Relaxed crystal structures

Nb3SiN (Cmcm), relaxed in r2SCANh:
{"group": "Cmcm", "cell": {"a": 3.314, "b": 10.366, "c": 8.144}, "sites": [["Nb", "4c", 0, 0.0592, 0.25], ["Nb", "8f", 0, 0.3627, 0.0494], ["Si", "4c", 0, 0.7481, 0.25], ["N", "4a", 0, 0, 0]]}
